Relaxed surfaces of Y2NiB10 (Pbam)

Miller indices refer to the conventional cell with roughly a = 5.5 Å, b = 11.1 Å, c = 4.1 Å. A slab's termination, or an adsorbate's site, needn't be the most stable one. Unless it was free, the lattice is the bulk crystal's, which may come from another functional.

A (201) slab (100 B, 10 Ni and 20 Y atoms), relaxed in r2SCAN:
130
Lattice="9.9576 0 0 0 11.0622 0 0 0 25.979" pbc="T T F"
B 9.199 2.236 7.716
B 4.22 3.295 7.716
B 7.9 1.302 7.878
B 2.921 4.229 7.878
B 9.392 0.645 7.979
B 4.413 4.886 7.979
Y 2.016 1.619 8.26
Y 6.995 3.912 8.26
B 8.22 6.827 8.265
B 9.605 7.593 8.276
B 4.626 9.001 8.276
B 3.241 9.766 8.265
B 4.871 1.947 8.41
B 9.85 3.584 8.41
Ni 9.769 5.652 8.529
Ni 4.79 10.941 8.529
B 6.436 1.174 8.591
B 1.457 4.357 8.591
Y 2.503 7.033 8.775
Y 7.482 9.561 8.775
B 5.206 5.967 8.911
B 0.227 10.627 8.911
B 6.768 6.75 8.987
B 5.302 7.693 8.99
B 0.323 8.901 8.99
B 1.789 9.843 8.987
B 5.809 2.18 9.908
B 0.83 3.351 9.908
B 4.341 1.276 9.962
B 9.32 4.255 9.962
B 5.953 0.451 10.115
B 0.974 5.08 10.115
B 4.687 6.81 10.399
B 9.666 9.784 10.399
Y 8.601 1.526 10.53
Y 3.622 4.005 10.53
B 6.249 7.607 10.477
B 1.27 8.987 10.477
Ni 6.329 5.55 10.681
Ni 1.35 11.043 10.681
B 1.425 2.073 10.81
B 6.404 3.458 10.81
B 2.984 1.264 10.904
B 7.963 4.267 10.904
Y 8.997 7.073 11.064
Y 4.018 9.521 11.064
B 1.747 5.975 11.285
B 6.726 10.619 11.285
B 3.328 6.79 11.35
B 1.853 7.728 11.387
B 6.832 8.866 11.387
B 8.307 9.803 11.35
B 0.92 1.258 12.296
B 2.382 2.193 12.258
B 7.36 3.338 12.258
B 5.899 4.273 12.296
B 2.494 0.442 12.401
B 7.472 5.089 12.401
Y 5.189 1.5 12.701
Y 0.21 4.031 12.701
B 1.259 6.811 12.758
B 2.815 7.607 12.832
B 7.794 8.987 12.832
B 6.237 9.782 12.758
Ni 7.875 0 12.989
Ni 2.896 5.531 12.989
B 7.956 2.075 13.147
B 2.977 3.456 13.147
B 9.512 1.28 13.221
B 4.533 4.251 13.221
Y 5.582 7.031 13.278
Y 0.603 9.562 13.278
B 8.277 5.973 13.578
B 3.298 10.62 13.578
B 9.851 6.789 13.683
B 8.389 7.724 13.721
B 3.41 8.869 13.721
B 4.872 9.804 13.683
B 7.443 1.259 14.629
B 8.918 2.196 14.592
B 3.939 3.335 14.592
B 2.464 4.272 14.629
B 9.024 0.443 14.694
B 4.045 5.088 14.694
Y 1.774 1.541 14.915
Y 6.753 3.99 14.915
B 7.787 6.795 15.075
B 2.808 9.798 15.075
B 9.345 7.604 15.169
B 4.367 8.989 15.169
Ni 4.442 0.019 15.298
Ni 9.421 5.512 15.298
Y 2.17 7.058 15.449
Y 7.149 9.536 15.449
B 4.522 2.075 15.502
B 9.501 3.456 15.502
B 6.083 1.278 15.58
B 1.105 4.253 15.58
B 4.818 5.982 15.864
B 9.797 10.611 15.864
B 6.429 6.807 16.017
B 1.451 9.786 16.017
B 4.962 7.711 16.071
B 9.94 8.882 16.071
B 4.003 1.219 16.992
B 5.469 2.162 16.989
B 0.49 3.369 16.989
B 8.982 4.312 16.992
B 5.565 0.436 17.068
B 0.586 5.095 17.068
Y 8.268 1.501 17.204
Y 3.289 4.03 17.204
B 4.335 6.705 17.388
B 9.314 9.888 17.388
Ni 1.002 0.121 17.45
Ni 5.98 5.41 17.45
B 5.9 7.478 17.569
B 0.921 9.115 17.569
B 2.551 1.296 17.714
B 1.166 2.062 17.703
B 6.144 3.469 17.703
B 7.53 4.235 17.714
Y 8.755 7.15 17.719
Y 3.776 9.444 17.719
B 1.379 6.177 18
B 6.358 10.417 18
B 2.871 6.833 18.101
B 7.85 9.761 18.101
B 1.572 7.768 18.263
B 6.55 8.826 18.263

A (041) slab (100 B, 10 Ni and 20 Y atoms), relaxed in r2SCAN:
130
Lattice="5.5356 0 0 0 19.9101 0 0 0 25.6746" pbc="T T F"
B 1.736 7.965 7.822
B 2.597 9.319 7.782
B 1.032 17.92 7.822
B 0.171 19.274 7.782
B 0.991 9.41 7.882
B 1.777 19.365 7.882
B 3.912 3.131 7.996
B 4.798 4.45 7.956
B 4.391 13.086 7.996
B 3.506 14.405 7.956
Y 1 2.15 8.305
Ni 2.852 4.752 8.32
Y 1.768 12.105 8.305
Ni 5.452 14.707 8.32
B 0.712 5.024 8.511
B 1.709 6.483 8.511
Y 4.517 7.356 8.451
B 2.056 14.979 8.511
B 1.058 16.438 8.511
Y 3.786 17.311 8.451
B 4.594 0.161 8.652
B 3.807 1.693 8.742
B 3.709 10.116 8.652
B 4.496 11.648 8.742
B 2.899 0.201 8.777
B 5.405 10.156 8.777
B 1.622 4.435 9.928
B 2.596 5.949 9.933
B 1.146 14.391 9.928
B 0.171 15.904 9.933
B 0.871 6.002 9.998
B 1.897 15.957 9.998
B 4.793 1.1 10.144
B 4.438 9.566 10.145
B 3.511 11.055 10.144
B 3.865 19.521 10.145
Ni 2.748 1.337 10.536
Y 1.731 8.706 10.527
Ni 0.02 11.292 10.536
Y 1.037 18.661 10.527
Y 4.492 3.901 10.747
Y 3.811 13.856 10.747
B 0.658 1.595 10.916
B 1.629 3.074 10.88
B 2.11 11.55 10.916
B 1.139 13.029 10.88
B 3.631 6.652 11.008
B 4.673 16.607 11.008
B 5.37 6.715 11.094
B 4.43 8.207 11.084
B 2.934 16.67 11.094
B 3.874 18.162 11.084
B 2.586 2.496 12.245
B 0.182 12.451 12.245
B 1.639 1.012 12.283
B 1.129 10.967 12.283
B 0.854 2.564 12.364
B 1.914 12.519 12.364
B 4.423 6.133 12.468
B 3.466 7.619 12.454
B 3.88 16.089 12.468
B 4.837 17.574 12.454
Y 1.706 5.303 12.715
Y 1.062 15.258 12.715
Ni 0 7.867 12.837
Ni 2.768 17.822 12.837
Y 4.474 0.475 12.96
Y 3.83 10.43 12.96
B 2.069 8.114 13.221
B 1.112 9.6 13.206
B 0.698 18.069 13.221
B 1.655 19.555 13.206
B 3.621 3.214 13.31
B 4.682 13.169 13.31
B 5.353 3.283 13.43
B 4.406 4.767 13.392
B 2.95 13.238 13.43
B 3.897 14.722 13.392
B 1.106 7.526 14.591
B 0.166 9.019 14.58
B 1.662 17.481 14.591
B 2.602 18.974 14.58
B 1.905 9.081 14.667
B 0.863 19.036 14.667
B 4.397 2.704 14.794
B 3.425 4.184 14.759
B 3.906 12.659 14.794
B 4.878 14.139 14.759
Y 1.724 1.877 14.928
Y 1.043 11.832 14.928
Ni 5.516 4.441 15.139
Y 3.805 7.028 15.147
Ni 2.788 14.397 15.139
Y 4.499 16.983 15.147
B 2.025 4.678 15.531
B 1.098 6.168 15.53
B 0.743 14.633 15.531
B 1.67 16.123 15.53
B 4.39 1.343 15.746
B 4.665 9.731 15.677
B 2.939 9.785 15.742
B 3.914 11.298 15.746
B 3.639 19.686 15.677
B 5.364 19.74 15.742
B 1.039 4.086 16.932
B 0.131 5.578 16.898
B 1.728 14.041 16.932
B 2.637 15.533 16.898
B 1.826 5.617 17.022
B 0.942 15.572 17.022
B 3.48 0.755 17.164
Y 1.019 8.378 17.224
B 3.826 9.251 17.164
B 4.824 10.71 17.164
Y 1.749 18.333 17.224
B 4.477 19.206 17.164
Ni 0.084 1.027 17.355
Y 3.768 3.628 17.37
Ni 2.684 10.982 17.355
Y 4.536 13.583 17.37
B 2.03 1.328 17.719
B 1.144 2.648 17.678
B 0.738 11.283 17.719
B 1.624 12.603 17.678
B 4.544 6.323 17.792
B 3.759 16.278 17.792
B 2.939 6.414 17.893
B 3.8 7.769 17.853
B 5.365 16.369 17.893
B 4.503 17.724 17.853

A (031) slab (80 B, 8 Ni and 16 Y atoms), relaxed in r2SCAN with the first 39 atoms held:
104
Lattice="5.5356 0 0 0 16.6289 0 0 0 26.4895" pbc="T T F"
B 3.875 12.674 11.721
B 3.469 5.514 11.78
Y 3.795 8.37 11.875
B 4.648 11.123 11.854
B 4.428 4.043 12.003
B 2.922 11.215 11.957
Ni 0 5.814 12.117
B 1.107 7.585 12.23
B 2.613 0.413 12.276
B 0.888 0.505 12.379
Y 1.741 3.258 12.358
B 2.066 6.114 12.453
B 1.661 15.583 12.512
B 4.428 2.814 13.098
B 3.656 1.264 13.231
B 4.834 12.283 13.156
B 5.381 1.355 13.333
Y 4.509 15.14 13.252
B 3.875 10.813 13.379
Ni 2.768 12.583 13.493
B 1.661 14.354 13.607
B 0.154 7.183 13.653
Y 1.027 10.027 13.734
B 1.88 7.274 13.756
B 0.702 12.884 13.83
B 1.107 5.724 13.889
B 3.469 2.424 14.533
B 3.875 9.584 14.474
Y 3.795 5.28 14.628
B 4.648 8.033 14.607
B 2.922 8.125 14.71
B 4.428 0.953 14.756
Ni 0 2.724 14.87
B 1.107 4.495 14.983
B 2.613 13.952 15.029
Y 1.741 0.168 15.111
B 0.888 14.044 15.132
B 2.066 3.024 15.207
B 1.661 12.493 15.265
B 4.814 1.8 7.779
B 3.94 0.497 8.01
Y 4.575 4.431 8
Ni 2.853 2.165 8.068
B 1.691 4.009 8.113
B 0.76 2.451 8.21
B 0.182 13.32 8.296
B 1.792 13.414 8.388
Y 1.004 16.149 8.434
B 1.035 11.978 8.508
B 3.818 15.774 8.914
B 4.608 14.242 9.036
B 3.493 8.487 9.112
Y 3.783 11.485 9.226
B 2.912 14.297 9.158
B 4.366 7.163 9.26
Ni 5.453 8.848 9.429
B 1.055 10.598 9.392
B 2.596 3.559 9.518
B 0.887 3.554 9.629
B 2.065 9.167 9.615
B 1.654 2.016 9.702
Y 1.738 6.336 9.718
B 4.471 5.897 10.303
B 4.809 15.37 10.391
B 3.64 4.357 10.505
Y 4.522 1.596 10.613
B 5.374 4.408 10.59
B 3.878 13.895 10.596
Ni 2.77 15.658 10.746
B 1.67 0.788 10.828
B 0.157 10.28 10.875
B 1.887 10.353 10.949
B 1.124 8.796 11.099
Y 1.04 13.101 11.086
B 0.678 15.968 11.084
B 4.823 9.191 15.907
Y 4.49 12.074 15.909
B 4.416 16.376 15.877
B 3.647 14.829 16.027
B 5.37 14.885 16.092
B 3.855 7.747 16.173
Ni 2.782 9.494 16.237
B 0.161 4.121 16.44
Y 1.017 6.873 16.4
B 1.654 11.237 16.421
B 1.86 4.182 16.545
B 0.631 9.8 16.626
B 1.061 2.663 16.697
B 3.83 6.413 17.103
Y 3.782 2.283 17.2
B 4.579 4.978 17.253
B 2.974 5.069 17.331
B 3.448 16.051 17.331
Ni 0.077 16.355 17.519
B 4.476 14.678 17.591
B 1.164 1.375 17.67
B 2.033 0.074 17.846
B 1.745 9.636 17.829
Y 1.747 13.807 17.77
B 2.683 10.975 17.889
B 0.88 11.018 18.011
B 3.729 11.988 18.538
B 5.4 12.065 18.635
B 4.533 13.363 18.561

A (021) slab (80 B, 8 Ni and 16 Y atoms), relaxed in r2SCAN with the first 38 atoms held:
104
Lattice="5.5356 0 0 0 13.816 0 0 0 28.5546" pbc="T T F"
B 0.702 1.071 11.98
B 4.428 5.86 11.951
B 2.066 7.979 11.98
B 3.875 12.768 11.951
Y 1.741 5.161 12.456
Y 1.027 12.069 12.456
B 2.613 2.357 12.942
B 0.154 9.265 12.942
B 0.888 2.467 13.025
B 1.88 9.375 13.025
B 4.428 4.874 13.269
B 3.875 11.782 13.269
B 1.661 0.974 13.464
B 1.107 7.882 13.464
B 3.656 3.38 13.708
B 4.648 10.288 13.708
B 5.381 3.491 13.79
B 2.922 10.399 13.79
Y 4.509 0.687 14.277
Y 3.795 7.595 14.277
B 3.469 4.777 14.753
B 1.107 6.896 14.782
B 4.834 11.685 14.753
B 1.661 13.804 14.782
Ni 0 5.138 15.023
Ni 2.768 12.046 15.023
B 4.428 3.38 15.265
B 2.066 5.499 15.294
B 3.875 10.288 15.265
B 0.702 12.407 15.294
Y 1.741 2.681 15.769
Y 1.027 9.589 15.769
B 0.154 6.786 16.256
B 1.88 6.896 16.339
B 2.613 13.694 16.256
B 0.888 13.804 16.339
B 4.428 2.394 16.582
B 3.875 9.302 16.582
Y 4.571 5.437 7.943
B 1.695 5.029 8.14
B 4.82 2.805 8.262
B 3.486 9.454 8.287
B 1.039 11.463 8.254
Ni 2.86 3.22 8.475
Ni 5.412 9.965 8.474
B 0.761 3.534 8.551
B 4.423 8.233 8.588
B 2.175 10.348 8.583
B 3.948 1.574 8.748
Y 1.025 0.764 9.319
Y 1.708 7.593 9.256
B 2.596 4.877 9.614
B 0.135 11.797 9.574
B 0.889 4.897 9.721
B 1.927 11.826 9.675
B 3.836 0.432 9.907
B 4.467 7.302 9.932
B 1.659 3.411 10.1
B 1.12 10.361 10.079
B 3.642 5.851 10.427
B 4.654 12.794 10.385
B 5.375 5.902 10.514
B 2.934 12.863 10.457
Y 3.794 10.083 10.98
Y 4.53 3.182 11.073
B 4.826 0.35 11.444
B 3.478 7.26 11.434
B 1.088 9.375 11.443
B 1.675 2.449 11.452
Ni 2.775 0.696 11.72
Ni 5.532 7.605 11.712
B 1.094 5.405 16.788
B 1.664 12.292 16.803
B 3.661 0.909 17.037
B 4.644 7.812 17.025
B 5.385 1.022 17.11
B 2.918 7.918 17.107
Y 3.79 5.13 17.45
Y 4.454 12.017 17.511
B 3.46 2.345 18.019
B 1.126 4.439 18.13
B 4.8 9.205 18.061
B 1.646 11.3 18.192
Ni 0.035 2.718 18.294
Ni 2.76 9.55 18.351
B 4.427 1.056 18.621
B 2.074 3.054 18.566
B 3.86 7.825 18.606
B 0.591 9.945 18.658
Y 1.013 7.025 19
Y 1.635 0.24 19.109
B 0.244 4.269 19.716
B 1.906 4.392 19.684
B 2.596 11.335 19.736
B 3.904 6.679 19.753
B 0.808 11.397 19.757
B 1.69 9.993 19.875
B 4.416 13.799 19.864
B 1.166 2.824 20.081
B 4.65 5.33 20.234
B 3.05 5.396 20.241
B 3.64 12.45 20.177
B 5.291 12.515 20.196
Y 3.823 2.869 20.56

A (211) slab (100 B, 10 Ni and 20 Y atoms), relaxed in r2SCAN with the first 47 atoms held:
130
Lattice="9.9576 0 0 3.4401 11.2989 0 0 0 26.3036" pbc="T T F"
B 11.809 6.243 11.106
Y 8.627 11.208 11.082
B 5.916 2.679 11.259
B 6.83 7.36 11.339
B 7.485 3.453 11.526
B 8.295 8.283 11.479
B 6.726 9.099 11.542
B 12.966 10.849 11.543
B 7.961 0.349 11.608
Y 10.166 2.347 11.589
B 2.982 1.735 11.896
B 4.548 2.493 12.155
Ni 2.896 3.776 12.189
B 11.202 5.058 12.224
B 2.81 5.816 12.483
Y 5.584 5.204 12.789
B 7.789 7.202 12.771
B 6.223 8.001 12.836
B 12.464 9.751 12.836
B 8.265 4.098 12.852
B 10.894 10.567 12.9
B 8.92 0.192 13.04
B 9.834 4.872 13.12
B 3.941 1.308 13.272
Y 10.563 7.642 13.297
Ni 7.875 9.191 13.316
Y 5.187 10.74 13.335
B 8.368 5.775 13.359
B 2.476 2.211 13.512
B 3.39 6.891 13.591
B 4.855 7.814 13.731
Y 6.726 1.879 13.842
B 4.045 2.984 13.779
B 3.286 8.63 13.795
B 9.526 10.381 13.796
B 7.961 11.179 13.86
B 9.499 1.266 14.149
B 1.107 2.024 14.408
Ni 9.413 3.307 14.442
B 7.762 4.59 14.476
B 9.328 5.348 14.735
Y 2.144 4.735 15.042
B 4.349 6.734 15.023
B 4.825 3.63 15.105
B 2.783 7.532 15.088
B 9.023 9.283 15.089
B 7.454 10.099 15.152
B 10.757 3.375 7.717
Ni 9.772 4.941 7.94
B 8.126 6.13 7.9
B 9.48 6.874 8.008
B 4.581 8.117 8.334
B 5.056 4.94 8.434
B 4.45 0.19 8.514
B 6.669 5.706 8.469
Y 2.492 6.229 8.489
B 3.216 8.911 8.452
B 9.368 10.803 8.507
B 5.779 1.112 8.591
B 0.826 2.077 8.605
B 5.24 6.665 8.725
Y 7.458 8.594 8.887
Ni 4.786 9.99 8.923
Y 8.489 0.324 9.008
B 9.441 3.087 9
B 10.258 7.9 9.002
B 11.717 8.824 9.163
B 6.437 11.237 9.226
B 1.408 0.725 9.284
Y 3.714 2.757 9.323
B 10.928 3.962 9.302
B 10.164 9.596 9.275
B 6.443 2.254 9.569
B 8.026 2.996 9.873
Ni 6.334 4.27 9.951
B 4.682 5.578 10.023
B 6.236 6.308 10.161
B 11.213 7.668 10.469
B 1.765 4.55 10.606
Y 8.968 5.658 10.619
B 9.655 8.467 10.554
B 5.969 10.223 10.588
B 4.373 11.04 10.636
B 2.387 0.677 10.734
B 3.33 5.367 10.911
B 7.379 1.781 10.989
Y 4.018 8.096 11.142
Ni 11.315 9.641 11.071
B 8.936 11.011 15.315
B 6.388 4.407 15.385
Y 7.118 7.152 15.399
Y 11.725 10.241 15.482
B 0.491 0.832 15.563
B 4.93 5.301 15.637
Ni 4.465 8.763 15.609
B 8.921 1.727 15.805
B 9.943 6.4 15.873
B 11.404 7.299 15.992
B 9.821 8.135 16.026
Y 3.203 1.515 16.074
B 10.505 2.503 16.08
B 6.127 9.935 16.088
B 4.594 10.745 16.228
B 5.96 0.748 16.558
Ni 5.921 2.826 16.622
B 4.289 4.096 16.742
B 7.542 1.529 16.789
Y 8.758 4.425 17.149
B 5.862 4.813 17.066
B 1.35 3.276 17.322
B 10.906 6.276 17.375
B 9.39 7.105 17.405
B 5.667 8.827 17.406
B 2.852 3.944 17.497
Y 3.796 6.716 17.622
B 4.186 9.63 17.615
Ni 11.083 8.312 17.706
Y 8.34 9.519 17.671
B 5.756 10.622 17.678
B 1.537 4.826 17.824
B 7.013 0.232 17.98
B 6.596 5.943 17.984
Y 9.805 0.698 18.089
B 5.011 0.926 18.119
B 6.451 1.771 18.11
B 7.913 6.853 18.082
B 6.462 7.57 18.072
B 12.629 9.442 18.228
B 3.54 0.277 18.291
B 11.225 10.177 18.313

A (101) slab (80 B, 8 Ni and 16 Y atoms), relaxed in r2SCAN with the first 39 atoms held:
104
Lattice="6.9116 0 0 0 11.0622 0 0 0 28.4753" pbc="T T F"
B 3.778 6.794 11.831
B 5.973 10.611 11.916
B 6.122 8.867 12.028
Y 2.778 4.011 12.111
Y 3.35 9.542 12.539
B 0.005 3.336 12.622
B 0.154 5.08 12.733
B 2.35 1.263 12.818
B 2.793 6.794 13.15
B 0.593 9.004 13.061
Ni 0.716 0 13.154
B 0.84 2.058 13.246
B 5.552 4.268 13.158
B 5.995 9.799 13.489
B 1.278 5.982 13.574
B 1.428 7.726 13.685
Y 4.995 1.52 13.769
Y 5.567 7.051 14.196
B 2.222 2.195 14.279
B 2.371 0.451 14.391
B 4.566 4.268 14.476
B 2.81 7.589 14.718
B 0.857 1.263 14.815
Ni 2.933 5.531 14.811
B 5.009 9.799 14.807
B 3.057 3.473 14.903
B 1.3 6.794 15.146
B 3.495 10.611 15.231
B 3.644 8.867 15.343
Y 0.3 4.011 15.426
B 4.439 3.336 15.937
Y 0.872 9.542 15.853
B 4.588 5.08 16.048
B 6.783 1.263 16.133
B 5.026 9.004 16.376
Ni 5.15 0 16.468
B 3.074 4.268 16.472
B 0.315 6.794 16.464
B 5.274 2.058 16.561
B 0.041 2.241 7.826
B 0.264 0.594 7.986
B 2.344 4.4 7.982
B 1.022 3.468 8.108
B 0.566 7.649 8.201
B 5.778 1.293 8.283
Ni 0.974 5.699 8.31
B 2.848 9.882 8.384
B 1.427 10.673 8.48
B 6.247 6.774 8.565
B 1.557 8.85 8.567
Y 5.238 4.023 8.946
B 2.421 3.275 9.267
Y 5.8 9.555 9.296
B 4.721 1.219 9.493
B 2.675 5.072 9.451
B 3.023 8.89 9.672
B 1.115 4.256 9.777
B 5.195 6.728 9.788
Ni 3.174 11.053 9.87
B 3.266 2.062 9.953
B 1.548 9.782 10.071
B 3.747 5.943 10.329
B 3.88 7.68 10.353
Y 0.584 1.546 10.547
Y 1.124 7.055 10.943
B 4.672 2.199 10.952
B 4.835 0.454 11.087
B 0.123 4.287 11.133
B 5.276 7.597 11.374
B 3.32 1.273 11.509
Ni 5.411 5.545 11.526
B 0.59 9.812 11.471
B 5.535 3.471 11.578
B 3.526 9.801 16.824
B 5.719 5.976 16.897
Y 2.552 1.536 17.016
B 5.865 7.723 17.011
Y 3.086 7.061 17.362
B 6.656 2.184 17.593
B 6.809 0.437 17.665
B 2.092 4.253 17.832
B 0.352 7.585 18.018
Ni 0.474 5.498 18.116
B 5.289 1.238 18.161
B 2.553 9.789 18.167
B 0.607 3.436 18.255
B 5.781 6.778 18.505
B 0.975 10.592 18.545
B 1.195 8.878 18.651
Y 4.713 4.077 18.771
Y 5.258 9.524 19.046
B 1.994 3.351 19.338
B 4.233 1.295 19.42
B 2.076 5.045 19.496
Ni 2.626 0.077 19.699
B 4.62 6.847 19.665
B 2.878 2.037 19.792
B 0.52 4.276 19.814
B 2.503 9.109 19.844
B 3.208 6.127 20.044
Y 0.239 1.542 20.088
B 0.894 9.836 20.124
B 3.373 7.742 20.19
Y 0.86 7.105 20.499

A (120) slab (60 B, 6 Ni and 12 Y atoms), relaxed in r2SCAN with the first 28 atoms held:
78
Lattice="4.1386 0 0 0 15.6507 0 0 0 26.883" pbc="T T F"
Y 0 1.61 11.408
Ni 2.069 3.916 11.563
Y 0 6.222 11.718
Y 0 9.94 11.912
B 2.069 15.263 12.173
B 2.069 11.919 12.378
B 2.069 8.054 12.594
B 2.069 2.571 13.127
B 0.823 3.807 13.239
B 3.316 3.807 13.239
B 2.069 0.93 13.295
B 2.069 5.059 13.342
B 0.823 15.375 13.408
B 3.316 15.375 13.408
Ni 2.069 13.699 13.519
B 0.823 12.023 13.63
B 3.316 12.023 13.63
B 2.069 6.689 13.696
B 2.069 10.818 13.743
B 0.823 7.941 13.799
B 3.316 7.941 13.799
B 2.069 9.177 13.911
B 2.069 3.694 14.444
B 2.069 15.48 14.66
B 2.069 12.135 14.866
Y 0 1.807 15.126
Y 0 5.526 15.32
Ni 2.069 7.832 15.475
Ni 2.069 0.124 7.746
Y 0 2.326 8.056
Y 0 6.158 8.197
B 2.069 7.868 8.45
B 2.069 11.218 8.538
B 2.069 4.104 8.57
B 2.069 14.308 9.206
B 2.069 12.675 9.302
B 0.818 15.551 9.332
B 3.32 15.551 9.332
B 2.069 1.169 9.482
B 0.794 11.44 9.517
B 3.345 11.44 9.517
Ni 2.069 9.692 9.611
B 0.836 8.081 9.713
B 3.303 8.081 9.713
B 2.069 2.796 9.796
B 0.826 4.038 9.842
B 3.312 4.038 9.842
B 2.069 6.863 9.904
B 2.069 5.235 9.982
B 2.069 15.429 10.527
B 2.069 11.538 10.704
B 2.069 8.185 10.968
Y 0 13.576 11.091
Y 0 10.155 15.577
Y 0 13.784 16.037
B 2.069 3.578 16.072
B 2.069 0.223 16.335
B 2.069 11.968 16.503
B 2.069 4.898 17.144
B 2.069 6.527 17.076
B 0.829 7.728 17.184
B 3.31 7.728 17.184
B 2.069 8.982 17.223
B 0.837 3.676 17.334
B 3.302 3.676 17.334
Ni 2.069 2.065 17.424
B 0.793 0.321 17.523
B 3.345 0.321 17.523
B 2.069 10.602 17.56
B 0.831 11.841 17.74
B 3.307 11.841 17.74
B 2.069 14.722 17.737
B 2.069 13.093 17.794
B 2.069 0.532 18.499
B 2.069 7.694 18.471
B 2.069 3.894 18.595
Y 0 5.607 18.838
Y 0 9.456 18.867

A (011) slab (60 B, 6 Ni and 12 Y atoms), relaxed in r2SCAN with the first 31 atoms held:
78
Lattice="5.5356 0 0 0 11.811 0 0 0 27.3251" pbc="T T F"
B 4.428 7.44 11.526
Y 3.795 10.335 11.731
B 3.875 1.386 11.923
B 2.613 4.933 11.919
B 0.888 5.061 11.967
B 3.656 6.129 12.367
B 5.381 6.258 12.415
B 1.107 9.805 12.411
Y 1.027 0.856 12.603
B 1.661 3.751 12.808
B 3.469 7.763 12.978
Ni 0 8.186 13.136
B 2.066 8.608 13.294
B 3.875 0.809 13.464
Y 4.509 3.704 13.669
B 4.428 6.566 13.861
B 0.154 10.113 13.857
B 1.88 10.242 13.905
B 1.661 3.175 14.349
B 4.648 11.31 14.305
B 2.922 11.439 14.353
Y 1.741 6.037 14.541
B 1.107 8.932 14.746
B 4.834 1.132 14.916
Ni 2.768 1.555 15.074
B 0.702 1.978 15.232
B 4.428 5.989 15.402
Y 3.795 8.885 15.607
B 2.613 3.482 15.795
B 0.888 3.611 15.843
B 3.875 11.747 15.799
B 4.439 8.832 7.905
Y 3.728 11.664 8.217
B 2.518 6.311 8.3
B 0.863 6.387 8.3
B 3.575 7.502 8.43
B 5.357 7.581 8.416
B 1.111 11.413 8.512
Y 1.02 2.187 9.04
B 1.633 5.178 8.982
B 3.346 9.192 9.085
Ni 0.006 9.673 9.229
B 2.008 10.098 9.393
B 3.909 2.26 9.507
Y 4.422 5.179 9.825
B 4.41 8.029 9.91
B 0.175 11.584 9.992
B 1.886 11.692 10.085
B 4.66 0.952 10.463
B 2.95 1.078 10.482
B 1.663 4.505 10.476
Y 1.692 7.529 10.752
B 1.105 10.374 10.875
B 4.82 2.586 11.027
Ni 2.783 2.984 11.213
B 0.683 3.414 11.398
B 3.664 4.671 16.2
B 5.368 4.782 16.317
B 1.094 8.338 16.343
Y 1.031 11.24 16.463
B 1.677 2.332 16.709
B 3.517 6.274 16.871
Ni 5.515 6.69 17.035
B 2.168 7.163 17.177
Y 4.482 2.271 17.436
B 3.906 11.239 17.392
B 4.414 4.966 17.769
B 0.141 8.733 17.804
B 1.913 8.827 17.8
Y 1.819 4.672 18.116
B 4.685 9.946 18.227
B 1.649 1.876 18.277
B 2.913 10.003 18.288
B 1.074 7.504 18.363
Ni 2.646 0.253 18.836
B 4.937 11.667 18.814
B 0.726 0.767 18.893
B 3.804 10.692 19.449

A (021) slab (80 B, 8 Ni and 16 Y atoms), relaxed in r2SCAN with the first 38 atoms held:
104
Lattice="5.5356 0 0 0 13.816 0 0 0 28.0678" pbc="T T F"
B 3.656 5.86 11.729
B 4.648 12.768 11.729
B 5.381 5.97 11.812
B 2.922 12.878 11.812
Y 4.509 3.167 12.299
Y 3.795 10.075 12.299
B 4.834 0.348 12.774
B 1.661 2.467 12.803
B 3.469 7.256 12.774
B 1.107 9.375 12.803
Ni 2.768 0.71 13.044
Ni 0 7.618 13.044
B 0.702 1.071 13.315
B 4.428 5.86 13.286
B 2.066 7.979 13.315
B 3.875 12.768 13.286
Y 1.741 5.161 13.79
Y 1.027 12.069 13.79
B 2.613 2.357 14.277
B 0.154 9.265 14.277
B 0.888 2.467 14.36
B 1.88 9.375 14.36
B 4.428 4.874 14.604
B 3.875 11.782 14.604
B 1.661 0.974 14.799
B 1.107 7.882 14.799
B 3.656 3.38 15.043
B 4.648 10.288 15.043
B 5.381 3.491 15.125
B 2.922 10.399 15.125
Y 4.509 0.687 15.612
Y 3.795 7.595 15.612
B 3.469 4.777 16.088
B 1.107 6.896 16.117
B 4.834 11.685 16.088
B 1.661 13.804 16.117
Ni 0 5.138 16.358
Ni 2.768 12.046 16.358
B 0.154 0.229 7.862
B 1.798 0.365 7.941
B 2.614 7.137 7.862
B 0.97 7.273 7.941
B 3.816 2.773 8.209
B 4.487 9.681 8.209
B 4.648 1.354 8.28
B 1.713 5.912 8.275
B 3.655 8.262 8.28
B 1.055 12.82 8.275
B 2.858 1.464 8.38
B 5.446 8.372 8.38
Y 4.534 5.65 9.063
Y 3.77 12.558 9.063
B 4.912 2.793 9.432
B 3.392 9.701 9.432
B 1.682 4.828 9.47
B 1.086 11.736 9.47
Ni 2.759 3.158 9.763
Ni 0.009 10.066 9.763
B 3.89 1.434 9.883
B 4.413 8.342 9.883
B 0.71 3.51 10.038
B 2.058 10.418 10.038
Y 1.038 0.722 10.579
Y 1.729 7.63 10.579
B 2.615 4.826 10.971
B 0.89 4.931 11.046
B 0.152 11.734 10.971
B 1.878 11.839 11.046
B 3.872 0.466 11.272
B 4.431 7.374 11.272
B 1.653 3.444 11.499
B 1.115 10.352 11.499
B 4.438 3.395 16.62
B 2.058 5.498 16.625
B 3.866 10.303 16.62
B 0.709 12.406 16.625
Y 1.753 2.683 17.033
Y 1.014 9.591 17.033
B 0.163 6.817 17.585
B 2.605 13.725 17.585
B 1.895 6.882 17.656
B 0.873 13.79 17.656
B 4.428 2.424 17.966
B 3.876 9.332 17.966
B 1.067 5.407 18.156
B 1.701 12.315 18.156
B 3.653 0.94 18.361
B 4.65 7.848 18.361
B 5.365 0.972 18.458
B 2.938 7.88 18.458
Y 3.782 5.107 18.804
Y 4.522 12.015 18.804
B 1.187 4.337 19.401
B 1.581 11.245 19.401
B 3.519 2.318 19.518
B 4.785 9.226 19.518
Ni 0.083 2.641 19.616
Ni 2.685 9.549 19.616
B 2.05 3.067 19.823
B 0.718 9.975 19.823
B 4.465 0.823 19.935
B 3.839 7.731 19.935
Y 1.809 0.413 20.112
Y 0.959 7.321 20.112
